Relaxed point defects in WMn2P12 (C2/c)

Each is one defect in a periodic cell, named by the atoms that it adds and removes. Nearby atoms may have rearranged, and its site needn't be the most stable one. Unless it was free, the lattice is the bulk crystal's, which may come from another functional.

One interstitial W atom (Mn12P72W7, charge +1, atomic moments summing to 1.1 μB), loosely relaxed in r2SCAN:
91
Lattice="-4.6213 0 9.4954 -7.9883 8.5736 -0.0001 -7.9883 -8.5736 -0.0001" pbc="T T T"
P -6.141 -3.153 0.021
P -6.145 2.53 0.014
Mn -5.308 -1.096 0.421
Mn -13.396 1.808 0.355
Mn -5.327 4.606 0.415
P -8.891 -5.445 0.66
P -4.707 -4.676 0.682
P -8.843 0.244 0.699
P -4.705 1.01 0.688
P -8.849 5.94 0.681
P -12.731 -1.919 0.77
P -15.877 -0.723 1.436
P -11.597 -4.714 1.534
P -3.588 -1.849 1.536
P -11.571 1.151 1.55
P -7.76 -3.67 1.566
P -7.765 2.044 1.57
W -13.52 -0.084 2.133
P -14.851 1.923 2.132
W -9.198 -7.428 2.315
P -6.647 -1.01 2.283
P -6.645 4.683 2.271
W -9.126 -1.745 2.38
P -3.655 1.863 2.43
W -9.11 3.985 2.36
P -11.61 4.719 2.436
P -11.44 -1.176 2.681
P -6.676 -4.729 3.181
P -10.492 -3.707 3.161
P -14.653 -1.898 3.215
P -2.536 -0.803 3.157
P -6.688 1.001 3.179
P -10.461 2.095 3.183
P -9.426 -5.5 4.027
P -5.588 -1.857 4.016
P -9.396 0.263 4.048
P -5.585 3.847 4.026
P -9.422 5.971 4.035
P -13.396 1.008 4.198
Mn -4.98 1.766 4.293
Mn -12.949 4.617 4.291
Mn -12.861 -1.146 4.42
P -4.154 -0.311 4.686
P -16.411 0.294 4.741
P -12.081 -3.239 4.754
P -8.448 -2.568 4.781
P -12.036 2.588 4.759
P -8.447 3.149 4.782
Mn -7.609 -4.648 5.161
Mn -15.598 -1.786 5.17
Mn -7.617 1.082 5.167
P -11.155 -5.99 5.429
P -15 -3.879 5.447
P -7.005 -1.021 5.449
P -14.981 1.83 5.449
P -11.153 5.462 5.425
P -11.108 -0.263 5.496
P -10.043 -2.073 6.342
P -13.918 -1.019 6.342
P -18.039 0.787 6.289
P -5.93 1.864 6.274
P -10.065 3.664 6.328
P -13.892 4.699 6.279
P -8.96 -4.733 7.012
P -16.946 -1.851 7.044
P -8.96 0.997 7.019
W -11.453 -3.986 7.105
W -11.435 1.736 7.133
W -11.443 7.451 7.067
P -13.942 -4.705 7.19
P -5.932 -1.86 7.18
P -13.937 1.002 7.222
P -12.83 -2.069 7.922
P -8.983 -1.006 7.937
P -4.858 0.825 7.861
P -16.981 1.843 7.918
P -12.816 3.658 7.894
P -9.006 4.722 7.929
P -11.786 -5.93 8.724
P -7.89 -3.873 8.757
P -15.928 -1.004 8.84
P -11.736 -0.264 8.789
P -7.911 1.857 8.751
P -11.728 5.443 8.763
Mn -15.293 -4.608 9.047
Mn -7.27 -1.766 9.044
Mn -15.274 1.094 9.083
P -18.957 -0.226 9.301
P -6.467 0.33 9.419
P -14.461 -2.545 9.458
P -14.434 3.173 9.455

One interstitial W atom (Mn12P72W7, charge -1, atomic moments summing to 1.3 μB), loosely relaxed in r2SCAN:
91
Lattice="-4.6213 0 9.4954 -7.9883 8.5736 -0.0001 -7.9883 -8.5736 -0.0001" pbc="T T T"
P -6.115 -3.205 0.014
P -6.225 2.476 -0.001
Mn -5.31 -1.104 0.41
Mn -13.297 1.734 0.433
Mn -5.543 4.548 0.403
P -8.78 -5.55 0.72
P -8.865 0.232 0.705
P -4.721 0.977 0.674
P -12.68 3.845 0.71
P -8.908 5.964 0.697
W -11.343 -2.646 1.048
P -13.484 -1.939 0.991
P -11.747 -4.929 1.301
P -3.607 -1.863 1.541
P -7.735 -3.711 1.56
P -15.893 -0.749 1.574
P -11.568 0.988 1.586
P -7.808 2.024 1.584
P -6.619 -1.008 2.286
P -14.645 1.814 2.298
P -6.765 4.621 2.315
W -9.186 -7.449 2.373
W -9.164 3.959 2.372
W -9.05 -1.711 2.456
P -3.652 1.816 2.451
P -11.629 4.713 2.453
P -11.457 -0.924 2.636
P -14.561 -1.787 3.034
P -6.667 -4.747 3.189
P -10.51 -3.566 3.199
P -2.545 -0.816 3.163
P -6.685 1.008 3.186
P -10.496 2.067 3.175
P -9.449 -5.465 4.013
P -5.585 -1.851 4.032
P -13.564 1.009 4.05
P -5.575 3.878 4.012
P -9.411 5.97 4.039
P -9.383 0.263 4.072
Mn -4.97 1.773 4.285
Mn -12.964 4.622 4.311
Mn -12.916 -1.052 4.364
P -12.108 -3.137 4.728
P -4.155 -0.313 4.7
P -12.125 2.561 4.714
P -8.436 -2.527 4.777
P -16.458 0.299 4.773
P -8.455 3.165 4.794
Mn -7.635 -4.625 5.153
Mn -15.632 -1.763 5.181
Mn -7.599 1.105 5.182
P -11.148 -5.968 5.422
P -14.993 -3.85 5.44
P -11.146 5.451 5.44
P -6.997 -1.003 5.469
P -11.137 -0.231 5.476
P -15.015 1.849 5.454
P -10.056 -2.063 6.311
P -13.932 -0.986 6.28
P -18.081 0.785 6.307
P -5.884 1.861 6.277
P -10.055 3.666 6.348
P -13.928 4.702 6.28
P -8.962 -4.741 7.02
P -8.97 0.989 7.007
P -13.85 -4.7 7.125
W -11.405 -3.983 7.094
P -16.953 -1.862 7.056
W -11.46 1.73 7.112
W -11.475 7.444 7.089
P -5.949 -1.858 7.196
P -13.949 1.015 7.202
P -12.724 -2.006 7.811
P -9 -1.016 7.918
P -4.835 0.798 7.882
P -17.002 1.825 7.928
P -12.873 3.638 7.875
P -8.976 4.707 7.985
P -7.888 1.809 8.743
P -11.837 5.443 8.733
P -11.704 -5.991 8.776
P -15.999 -0.971 8.839
P -11.722 -0.233 8.776
P -15.886 4.676 8.771
Mn -15.108 -4.694 8.99
Mn -7.308 -1.78 9.046
Mn -15.308 1.043 9.065
P -13.968 -2.755 9.44
P -18.898 -0.27 9.432
P -6.473 0.283 9.444
P -14.449 3.16 9.466

One interstitial Mn atom (Mn13P72W6, charge +1), loosely relaxed in r2SCAN:
91
Lattice="-4.6213 0 9.4954 -7.9883 8.5736 -0.0001 -7.9883 -8.5736 -0.0001" pbc="T T T"
P -6.144 -3.161 0.024
P -6.14 2.543 0.017
Mn -5.313 -1.099 0.422
Mn -13.372 1.778 0.383
Mn -5.327 4.625 0.427
P -8.882 -5.451 0.677
P -4.708 -4.69 0.688
P -8.846 0.254 0.689
P -4.707 1.011 0.695
P -8.845 5.95 0.697
P -12.736 -1.858 0.777
P -11.598 -4.705 1.543
P -3.598 -1.852 1.543
P -15.794 -0.724 1.525
P -7.758 -3.683 1.575
P -11.606 1.079 1.558
P -7.763 2.05 1.571
Mn -13.487 -0.112 2.096
P -14.767 1.825 2.173
W -9.179 -7.429 2.347
P -6.651 -1.011 2.286
P -6.645 4.716 2.275
W -9.129 -1.74 2.371
P -3.656 1.869 2.439
W -9.124 3.982 2.356
P -11.617 4.716 2.441
P -11.51 -1.108 2.611
P -6.668 -4.75 3.189
P -10.498 -3.692 3.164
P -14.639 -1.829 3.18
P -2.536 -0.805 3.156
P -6.691 1.002 3.182
P -10.49 2.071 3.173
P -9.426 -5.484 4.032
P -5.589 -1.857 4.021
P -9.401 0.26 4.044
P -5.585 3.864 4.023
P -9.422 5.972 4.032
P -13.465 0.968 4.096
Mn -4.986 1.769 4.296
Mn -12.954 4.615 4.295
Mn -12.878 -1.134 4.372
P -12.096 -3.208 4.742
P -4.153 -0.305 4.692
P -16.436 0.295 4.75
P -12.085 2.558 4.724
P -8.451 -2.569 4.78
P -8.449 3.154 4.781
Mn -7.608 -4.651 5.163
Mn -15.606 -1.768 5.156
Mn -7.62 1.083 5.171
P -11.162 -5.981 5.435
P -15 -3.868 5.442
P -14.997 1.826 5.429
P -11.159 5.458 5.431
P -7.008 -1.02 5.451
P -11.124 -0.268 5.466
P -10.052 -2.067 6.338
P -13.91 -1.02 6.314
P -18.059 0.795 6.302
P -5.925 1.864 6.28
P -10.07 3.663 6.327
P -13.893 4.698 6.285
P -8.958 -4.73 7.021
P -16.951 -1.854 7.036
P -8.96 0.992 7.026
W -11.449 -3.985 7.112
W -11.448 1.733 7.116
W -11.447 7.453 7.084
P -13.938 -4.7 7.19
P -5.936 -1.861 7.188
P -13.938 0.997 7.197
P -12.833 -2.064 7.916
P -8.984 -1.011 7.94
P -4.851 0.821 7.876
P -16.99 1.843 7.927
P -12.817 3.655 7.899
P -9.008 4.722 7.935
P -11.768 -5.942 8.75
P -7.89 -3.873 8.768
P -15.924 -1.001 8.828
P -11.736 -0.259 8.783
P -7.906 1.854 8.764
P -11.732 5.449 8.775
Mn -15.287 -4.608 9.054
Mn -7.266 -1.762 9.061
Mn -15.284 1.083 9.074
P -18.867 -0.237 9.391
P -6.463 0.326 9.439
P -14.461 -2.546 9.461
P -14.441 3.166 9.458

One interstitial Mn atom (Mn13P72W6, charge +3), loosely relaxed in r2SCAN:
91
Lattice="-4.6213 0 9.4954 -7.9883 8.5736 -0.0001 -7.9883 -8.5736 -0.0001" pbc="T T T"
P -6.146 -3.168 0.034
P -6.16 2.504 0.009
Mn -5.306 -1.111 0.436
Mn -13.29 1.727 0.402
Mn -5.324 4.615 0.429
P -8.861 -5.43 0.696
P -8.859 0.216 0.695
P -4.707 0.997 0.704
P -12.701 3.87 0.719
P -8.928 5.743 0.681
P -12.62 -1.889 0.808
Mn -6.86 6.601 1.107
P -11.589 -4.706 1.557
P -7.768 -3.66 1.579
P -3.598 -1.851 1.565
P -15.954 -0.395 1.623
P -11.579 0.969 1.552
P -7.782 2.004 1.56
P -6.733 4.557 2.223
P -6.657 -1.018 2.296
P -14.593 1.847 2.304
W -9.151 3.919 2.347
W -9.206 -7.354 2.416
W -9.135 -1.75 2.378
P -11.569 -1.005 2.521
P -3.702 1.883 2.456
P -11.627 4.704 2.464
P -6.69 -4.697 3.201
P -10.511 -3.653 3.177
P -14.555 -1.759 3.23
P -2.542 -0.79 3.183
P -6.712 0.989 3.192
P -10.519 2.026 3.167
P -13.571 -4.677 4.041
P -5.594 -1.848 4.037
P -9.409 5.971 4.009
P -9.436 -5.413 4.082
P -9.407 0.249 4.056
P -13.555 1.014 4.06
Mn -5.002 1.788 4.307
Mn -12.962 4.626 4.31
Mn -12.919 -1.087 4.364
P -12.114 -3.154 4.739
P -4.159 -0.294 4.716
P -12.126 2.56 4.719
P -8.454 -2.561 4.792
P -16.468 0.329 4.79
P -8.468 3.147 4.788
Mn -15.602 -1.764 5.14
Mn -7.621 -4.626 5.184
Mn -7.617 1.085 5.181
P -11.184 -5.95 5.448
P -15.016 -3.87 5.443
P -11.144 5.453 5.411
P -7.013 -1.015 5.468
P -11.125 -0.25 5.476
P -14.997 1.849 5.466
P -10.069 -2.06 6.342
P -13.898 -1.013 6.312
P -18.074 0.829 6.309
P -5.93 1.867 6.302
P -10.08 3.649 6.318
P -13.895 4.703 6.297
P -8.97 -4.719 7.032
P -16.956 -1.866 7.014
P -8.956 0.975 7.037
W -11.46 -3.985 7.125
W -11.446 1.714 7.118
W -11.443 7.467 7.092
P -13.947 -4.704 7.197
P -5.931 -1.862 7.209
P -13.929 0.995 7.204
P -12.833 -2.069 7.918
P -4.822 0.814 7.903
P -16.976 1.853 7.916
P -12.846 3.6 7.887
P -9.004 4.699 7.918
P -8.986 -1.029 7.952
P -11.7 5.375 8.623
P -11.741 -5.962 8.783
P -7.912 -3.902 8.78
P -15.916 -1.007 8.771
P -11.74 -0.282 8.79
P -7.904 1.84 8.781
Mn -15.303 -4.621 9.062
Mn -7.262 -1.799 9.084
Mn -15.29 1.07 9.058
P -18.663 -0.251 9.316
P -6.463 0.275 9.435
P -14.455 -2.561 9.469
P -14.463 3.121 9.458

One interstitial Mn atom (Mn13P72W6, charge -1), loosely relaxed in r2SCAN:
91
Lattice="-4.6213 0 9.4954 -7.9883 8.5736 -0.0001 -7.9883 -8.5736 -0.0001" pbc="T T T"
P -14.189 -0.271 0.023
P -6.179 2.503 0.008
P -6.147 -3.177 0.056
Mn -5.308 -1.093 0.448
Mn -5.358 4.585 0.361
Mn -13.31 1.752 0.45
P -12.897 -1.882 0.573
P -8.847 -5.449 0.696
P -8.849 0.212 0.73
P -4.713 0.984 0.701
P -12.691 3.864 0.728
P -8.858 5.961 0.714
P -11.701 -4.877 1.433
Mn -11.177 -2.832 1.384
P -7.796 -3.638 1.594
P -3.594 -1.853 1.562
P -15.78 -0.796 1.592
P -11.59 0.94 1.57
P -7.774 2.037 1.59
P -6.625 -0.992 2.326
P -14.658 1.859 2.303
P -6.673 4.697 2.269
W -9.154 -7.451 2.37
W -9.132 3.965 2.367
P -3.628 1.815 2.481
P -11.621 4.716 2.465
W -9.066 -1.657 2.574
P -11.464 -1.001 2.619
P -6.711 -4.697 3.196
P -14.627 -1.829 3.165
P -2.521 -0.8 3.171
P -6.675 1.021 3.212
P -10.521 2.05 3.168
P -10.452 -3.528 3.315
P -9.443 -5.447 4.043
P -13.536 -4.68 4.014
P -13.578 1.021 4.039
P -9.415 5.966 4.032
P -5.579 -1.829 4.052
P -9.406 0.278 4.092
Mn -12.943 -1.061 4.339
Mn -4.956 1.786 4.315
Mn -12.975 4.639 4.311
P -4.13 -0.306 4.729
P -12.141 2.566 4.697
P -12.106 -3.137 4.778
P -8.437 -2.523 4.819
P -16.449 0.31 4.782
P -8.443 3.161 4.775
Mn -7.624 -4.623 5.2
Mn -15.614 -1.771 5.159
Mn -7.6 1.112 5.201
P -14.991 -3.862 5.441
P -11.165 5.471 5.431
P -11.146 -5.953 5.452
P -6.99 -0.995 5.503
P -11.15 -0.22 5.49
P -15.004 1.85 5.474
P -13.9 -0.995 6.29
P -18.066 0.806 6.332
P -5.891 1.865 6.305
P -10.098 3.644 6.291
P -13.906 4.718 6.302
P -10.073 -2.051 6.359
P -17.009 -1.843 6.961
P -8.969 0.988 7.032
P -8.974 -4.716 7.053
W -11.441 -3.963 7.142
W -11.45 1.733 7.134
W -11.459 7.468 7.088
P -13.911 -4.699 7.18
P -5.926 -1.839 7.217
P -13.935 1.002 7.221
P -12.772 -2.027 7.87
P -4.821 0.814 7.914
P -12.844 3.647 7.905
P -9.038 4.703 7.869
P -9 -1.014 7.957
P -16.997 1.846 7.957
P -15.96 -1.018 8.716
P -11.738 -5.96 8.804
P -7.9 -3.879 8.795
P -11.737 -0.241 8.808
P -7.905 1.815 8.765
P -11.776 5.448 8.761
Mn -15.309 -4.635 9.003
Mn -7.282 -1.768 9.075
Mn -15.291 1.064 9.076
P -14.507 -2.574 9.217
P -6.454 0.308 9.462
P -14.455 3.154 9.471

One interstitial Mn atom (Mn13P72W6, charge +2, atomic moments summing to 1.2 μB), loosely relaxed in r2SCAN:
91
Lattice="-4.6213 0 9.4954 -7.9883 8.5736 -0.0001 -7.9883 -8.5736 -0.0001" pbc="T T T"
P -6.139 -3.16 0.028
P -6.142 2.543 0.018
Mn -5.313 -1.097 0.425
Mn -13.368 1.776 0.386
Mn -5.325 4.625 0.422
P -8.882 -5.451 0.678
P -4.706 -4.69 0.69
P -8.847 0.251 0.693
P -4.708 1.011 0.693
P -8.852 5.947 0.686
P -12.735 -1.863 0.77
P -11.601 -4.709 1.541
P -3.598 -1.854 1.542
P -15.801 -0.729 1.518
P -7.758 -3.683 1.574
P -11.603 1.083 1.558
P -7.766 2.048 1.569
Mn -13.482 -0.112 2.103
P -14.771 1.829 2.172
W -9.181 -7.435 2.339
P -6.651 -1.012 2.286
P -6.653 4.705 2.259
W -9.135 -1.744 2.373
P -3.656 1.865 2.435
W -9.127 3.983 2.351
P -11.618 4.716 2.442
P -11.516 -1.118 2.601
P -14.66 -1.839 3.146
P -6.666 -4.745 3.188
P -10.496 -3.7 3.16
P -2.536 -0.805 3.155
P -6.697 1.001 3.179
P -10.489 2.072 3.174
P -9.426 -5.488 4.031
P -5.589 -1.859 4.021
P -9.408 0.257 4.04
P -5.595 3.87 4.013
P -9.415 5.971 4.025
P -13.469 0.993 4.083
Mn -4.993 1.785 4.299
Mn -12.953 4.614 4.295
Mn -12.923 -1.14 4.375
P -12.077 -3.219 4.749
P -4.145 -0.313 4.695
P -16.447 0.308 4.745
P -12.077 2.563 4.731
P -8.451 -2.569 4.781
P -8.457 3.153 4.774
Mn -15.566 -1.769 5.149
Mn -7.607 -4.656 5.164
Mn -7.618 1.087 5.167
P -11.161 -5.977 5.445
P -14.998 -3.879 5.449
P -14.995 1.828 5.437
P -11.154 5.46 5.43
P -7.007 -1.02 5.451
P -11.131 -0.262 5.478
P -10.055 -2.066 6.336
P -13.907 -1.01 6.342
P -18.056 0.795 6.307
P -5.93 1.866 6.287
P -10.069 3.665 6.326
P -13.891 4.699 6.286
P -8.957 -4.728 7.022
P -16.943 -1.851 7.037
P -8.958 0.993 7.027
W -11.449 -3.98 7.117
W -11.44 1.732 7.123
W -11.444 7.452 7.086
P -13.935 -4.699 7.198
P -5.937 -1.86 7.188
P -13.931 1.01 7.206
P -12.826 -2.064 7.929
P -8.988 -1.008 7.94
P -4.849 0.823 7.878
P -16.987 1.845 7.93
P -12.815 3.656 7.899
P -9.003 4.721 7.931
P -11.766 -5.943 8.754
P -7.89 -3.874 8.768
P -15.92 -1.002 8.829
P -11.735 -0.257 8.789
P -7.908 1.855 8.765
P -11.731 5.448 8.771
Mn -15.287 -4.608 9.054
Mn -7.271 -1.763 9.058
Mn -15.284 1.08 9.076
P -18.859 -0.237 9.391
P -6.468 0.323 9.431
P -14.461 -2.548 9.465
P -14.441 3.163 9.455

One interstitial P atom (Mn12P73W6, charge +1), loosely relaxed in r2SCAN:
91
Lattice="-4.6213 0 9.4954 -7.9883 8.5736 -0.0001 -7.9883 -8.5736 -0.0001" pbc="T T T"
P -6.17 -3.243 0.043
P -14.165 -0.318 0.045
P -6.176 2.554 0.01
P -7.633 -1.069 0.342
Mn -5.356 4.61 0.444
Mn -5.422 -1.093 0.467
Mn -13.323 1.75 0.453
P -8.898 -5.516 0.701
P -12.732 -1.856 0.71
P -4.753 1.027 0.713
P -12.694 3.844 0.735
P -8.867 5.969 0.713
P -9.055 0.401 0.897
P -11.627 -4.73 1.557
P -7.794 -3.755 1.603
P -3.617 -1.855 1.552
P -15.779 -0.805 1.597
P -11.638 1.005 1.58
P -7.782 2.093 1.615
W -9.126 -1.765 2.317
P -14.678 1.824 2.309
P -6.679 4.712 2.308
W -9.162 -7.468 2.38
P -6.582 -1.005 2.416
W -9.162 3.992 2.386
P -11.663 -1.02 2.455
P -3.651 1.846 2.467
P -11.644 4.719 2.469
P -6.7 -4.745 3.217
P -10.519 -3.695 3.16
P -14.697 -1.852 3.215
P -2.538 -0.804 3.175
P -6.682 1.037 3.201
P -10.53 2.069 3.169
P -9.406 0.264 4.013
P -13.593 1.001 4.045
P -5.594 3.87 4.044
P -9.433 -5.487 4.055
P -5.536 -1.861 4.121
P -9.439 5.973 4.052
Mn -12.963 -1.097 4.328
Mn -4.983 1.769 4.327
Mn -12.976 4.622 4.324
P -12.136 -3.171 4.722
P -4.128 -0.294 4.747
P -12.149 2.549 4.694
P -8.436 -2.579 4.779
P -16.454 0.297 4.807
P -8.453 3.177 4.78
Mn -7.62 -4.647 5.199
Mn -15.617 -1.77 5.202
Mn -7.621 1.092 5.166
P -11.147 -0.254 5.376
P -11.171 -5.974 5.456
P -15.002 -3.87 5.481
P -7.021 -1.016 5.476
P -14.995 1.826 5.502
P -11.165 5.464 5.452
P -10.085 -2.095 6.289
P -13.888 -1.025 6.338
P -18.08 0.796 6.345
P -5.914 1.844 6.307
P -10.056 3.698 6.316
P -13.913 4.714 6.313
P -8.976 -4.729 7.048
P -16.984 -1.855 7.049
P -8.916 1.023 6.986
W -11.398 1.824 7.044
W -11.456 -4.023 7.129
W -11.464 7.454 7.138
P -13.955 -4.729 7.223
P -5.945 -1.849 7.227
P -13.896 0.996 7.239
P -12.872 -2.168 7.935
P -8.964 -1.031 7.868
P -4.853 0.783 7.92
P -12.828 3.689 7.911
P -17.014 1.847 7.959
P -9.033 4.716 7.955
P -11.195 -0.283 8.094
P -11.77 -5.996 8.804
P -7.917 -3.877 8.792
P -15.925 -1.021 8.784
P -7.922 1.811 8.787
P -11.762 5.471 8.802
Mn -15.341 -4.671 9.071
Mn -7.313 -1.77 9.071
Mn -15.295 1.09 9.083
P -14.582 -2.647 9.417
P -6.478 0.292 9.479
P -14.458 3.177 9.463

One interstitial P atom (Mn12P73W6, charge +3), loosely relaxed in r2SCAN:
91
Lattice="-4.6213 0 9.4954 -7.9883 8.5736 -0.0001 -7.9883 -8.5736 -0.0001" pbc="T T T"
P -6.157 -3.148 0.047
P -14.103 -0.284 0.07
P -6.16 2.553 0.051
Mn -5.331 -1.087 0.441
Mn -5.325 4.631 0.446
Mn -13.297 1.793 0.48
P -8.861 -5.432 0.719
P -12.69 -1.841 0.744
P -8.863 0.263 0.715
P -4.723 1.016 0.724
P -12.698 3.897 0.729
P -8.866 5.978 0.688
P -15.759 -0.806 1.549
P -11.597 -4.701 1.573
P -7.781 -3.638 1.596
P -3.612 -1.825 1.568
P -11.587 1.026 1.58
P -7.783 2.052 1.589
W -9.106 -7.426 2.332
P -6.697 -0.994 2.282
P -14.622 1.911 2.28
P -6.683 4.695 2.286
W -9.152 -1.727 2.387
W -9.141 3.973 2.37
P -11.617 -0.982 2.479
P -3.655 1.874 2.464
P -11.639 4.743 2.457
P -6.711 -4.679 3.202
P -10.526 -3.649 3.177
P -14.674 -1.872 3.162
P -2.536 -0.77 3.231
P -6.72 1.012 3.203
P -10.508 2.062 3.181
P -5.65 -1.851 4.007
P -13.566 1.05 4.025
P -5.614 3.893 4.037
P -9.425 5.884 3.98
P -9.44 -5.453 4.062
P -9.441 0.263 4.057
Mn -13.004 -1.077 4.316
Mn -5.012 1.789 4.32
Mn -12.98 4.635 4.314
P -16.04 0.387 4.377
P -4.274 -0.268 4.64
P -12.149 -3.14 4.722
P -12.118 2.59 4.73
P -8.493 -2.543 4.794
P -8.47 3.15 4.796
Mn -7.636 -4.617 5.2
Mn -15.669 -1.716 5.181
Mn -7.641 1.098 5.198
P -11.228 -5.902 5.442
P -11.182 5.417 5.437
P -15.023 -3.883 5.48
P -7.043 -1.002 5.462
P -17.637 -0.616 5.468
P -11.175 -0.235 5.458
P -14.977 1.917 5.506
P -10.102 -2.038 6.338
P -13.892 -0.989 6.313
P -5.937 1.86 6.317
P -10.097 3.634 6.331
P -13.902 4.724 6.307
P -10.292 -7.534 6.63
P -8.98 -4.666 7.057
W -11.471 -3.953 7.124
P -8.98 1 7.053
W -11.469 1.741 7.13
W -11.436 7.46 7.113
P -13.935 -4.698 7.229
P -16.895 -1.932 7.189
P -5.975 -1.845 7.195
P -13.934 1.008 7.228
P -12.834 -2.049 7.928
P -12.828 3.669 7.914
P -9.021 -0.998 7.954
P -4.871 0.826 7.955
P -16.964 1.949 8.027
P -9.019 4.608 7.97
P -11.754 -5.948 8.828
P -7.904 -3.845 8.802
P -11.75 -0.248 8.8
P -7.916 1.848 8.8
P -11.744 5.453 8.81
P -15.856 -0.994 8.856
Mn -15.284 -4.621 9.08
Mn -7.289 -1.748 9.064
Mn -15.279 1.107 9.077
P -14.445 -2.551 9.492
P -6.497 0.306 9.47
P -14.456 3.178 9.464

W in place of one Mn atom (Mn11P72W7, charge +1), loosely relaxed in r2SCAN:
90
Lattice="-4.6213 0 9.4954 -7.9883 8.5736 -0.0001 -7.9883 -8.5736 -0.0001" pbc="T T T"
P -6.16 -3.121 0.025
P -14.234 -0.43 0.006
P -6.155 2.551 0.038
Mn -5.322 -1.079 0.431
W -13.199 1.714 0.406
Mn -5.322 4.621 0.441
P -8.869 -5.457 0.693
P -4.689 -4.599 0.734
P -12.691 -1.871 0.73
P -8.873 0.252 0.727
P -4.712 1.026 0.711
P -8.884 5.954 0.711
P -11.589 -4.708 1.555
P -7.774 -3.664 1.579
P -3.603 -1.819 1.559
P -15.799 -0.836 1.595
P -7.781 2.051 1.59
P -11.469 0.943 1.667
P -6.666 -0.999 2.297
P -6.669 4.709 2.298
W -9.15 -7.457 2.368
W -9.134 -1.749 2.379
P -14.7 1.842 2.359
W -9.151 3.978 2.372
P -11.605 -1.048 2.498
P -3.643 1.868 2.454
P -11.614 4.766 2.478
P -6.699 -4.704 3.195
P -10.513 -3.668 3.169
P -14.686 -1.857 3.199
P -2.525 -0.79 3.171
P -6.697 1.008 3.2
P -10.47 2.053 3.224
P -9.43 -5.46 4.044
P -5.596 -1.84 4.032
P -13.583 1.012 4.05
P -5.598 3.875 4.036
P -9.41 0.25 4.078
P -9.435 5.974 4.051
Mn -12.976 -1.087 4.323
Mn -4.985 1.778 4.309
Mn -12.971 4.633 4.309
P -12.14 -3.156 4.72
P -4.157 -0.289 4.705
P -12.142 2.565 4.718
P -8.459 -2.549 4.779
P -16.457 0.295 4.761
P -8.459 3.156 4.794
Mn -7.628 -4.607 5.176
Mn -15.622 -1.769 5.184
Mn -7.622 1.089 5.193
P -11.172 -5.964 5.442
P -15.01 -3.866 5.464
P -7.012 -1.006 5.466
P -11.176 -0.247 5.46
P -15.011 1.854 5.467
P -11.175 5.463 5.452
P -10.087 -2.04 6.327
P -13.92 -0.998 6.308
P -18.075 0.786 6.284
P -5.925 1.863 6.295
P -10.089 3.668 6.335
P -13.909 4.718 6.298
P -8.972 -4.694 7.003
P -16.968 -1.86 7.037
P -8.973 1.001 7.039
W -11.466 -3.962 7.115
W -11.471 1.745 7.131
W -11.466 7.442 7.124
P -13.941 -4.7 7.2
P -5.946 -1.847 7.2
P -13.959 1.019 7.209
P -16.944 1.861 7.803
P -12.834 -2.043 7.912
P -9.017 -1 7.94
P -4.851 0.813 7.892
P -12.834 3.664 7.911
P -9.012 4.712 7.948
P -11.792 -5.932 8.729
P -7.9 -3.848 8.758
P -15.899 -1.032 8.794
P -11.754 -0.242 8.792
P -7.908 1.852 8.781
P -11.75 5.447 8.795
Mn -15.285 -4.619 9.063
Mn -7.303 -1.766 9.055
Mn -15.322 1.106 9.095
P -14.45 -2.558 9.466
P -6.464 0.319 9.457
P -14.443 3.185 9.473

W in place of one P atom (Mn12P71W7, charge +1), loosely relaxed in r2SCAN:
90
Lattice="-4.6213 0 9.4954 -7.9883 8.5736 -0.0001 -7.9883 -8.5736 -0.0001" pbc="T T T"
P -14.152 -0.321 0.048
P -6.131 2.553 0.047
P -6.148 -3.156 0.052
Mn -13.322 1.754 0.402
Mn -5.305 4.613 0.449
Mn -5.313 -1.09 0.451
P -8.853 -5.45 0.71
P -12.7 -1.849 0.72
P -8.872 0.27 0.693
P -4.699 1.013 0.728
P -12.701 3.858 0.697
P -8.863 5.952 0.713
P -11.594 1.015 1.522
P -11.581 -4.699 1.573
P -7.78 -3.654 1.594
P -3.61 -1.868 1.566
P -15.765 -0.826 1.598
P -7.761 2.061 1.59
P -6.662 -0.995 2.293
P -14.62 1.861 2.282
P -6.652 4.693 2.3
W -9.151 -7.46 2.429
W -9.145 -1.719 2.374
P -11.629 -0.98 2.447
W -9.133 3.976 2.376
P -3.626 1.865 2.47
P -11.629 4.699 2.454
P -10.5 2.056 3.149
P -6.701 -4.71 3.195
P -10.514 -3.625 3.169
P -14.659 -1.871 3.198
P -2.514 -0.833 3.209
P -6.679 1.01 3.221
P -5.653 -1.912 4.023
P -9.427 0.257 4.047
P -13.526 1.037 4.02
P -9.422 -5.427 4.086
P -13.566 -4.689 4.051
P -9.412 5.947 4.058
Mn -12.955 -1.08 4.307
Mn -12.968 4.617 4.311
Mn -4.885 1.743 4.387
P -12.144 -3.113 4.709
P -4.275 -0.358 4.749
P -16.229 0.294 4.691
P -12.091 2.557 4.703
P -8.48 -2.558 4.794
P -8.455 3.156 4.788
Mn -7.617 -4.62 5.187
Mn -15.585 -1.784 5.187
Mn -7.601 1.09 5.196
P -11.165 5.418 5.447
P -11.218 -5.754 5.51
P -14.996 -3.886 5.485
P -7.039 -1.026 5.476
P -11.157 -0.244 5.455
P -14.931 1.88 5.454
W -10.298 -7.923 5.725
P -10.08 -2.04 6.342
P -13.888 -0.993 6.3
P -10.07 3.651 6.346
P -13.897 4.702 6.312
P -5.919 1.853 6.351
P -8.975 -4.764 7.044
P -16.991 -1.824 7.048
W -11.47 -3.93 7.145
P -8.965 0.996 7.057
W -11.443 1.736 7.134
W -11.501 7.394 7.133
P -13.937 -4.705 7.234
P -5.985 -1.866 7.216
P -13.927 1.013 7.2
P -17.119 1.707 7.779
P -12.833 -2.024 7.927
P -4.793 0.804 7.915
P -12.825 3.644 7.921
P -9.004 -1.002 7.959
P -9.007 4.722 7.951
P -11.733 -5.96 8.797
P -7.911 -3.889 8.771
P -15.902 -1.007 8.786
P -11.737 -0.243 8.808
P -7.89 1.847 8.805
P -11.735 5.412 8.832
Mn -15.306 1.087 9.026
Mn -15.281 -4.618 9.077
Mn -7.296 -1.764 9.081
P -14.469 3.145 9.439
P -14.461 -2.537 9.466
P -6.451 0.298 9.466
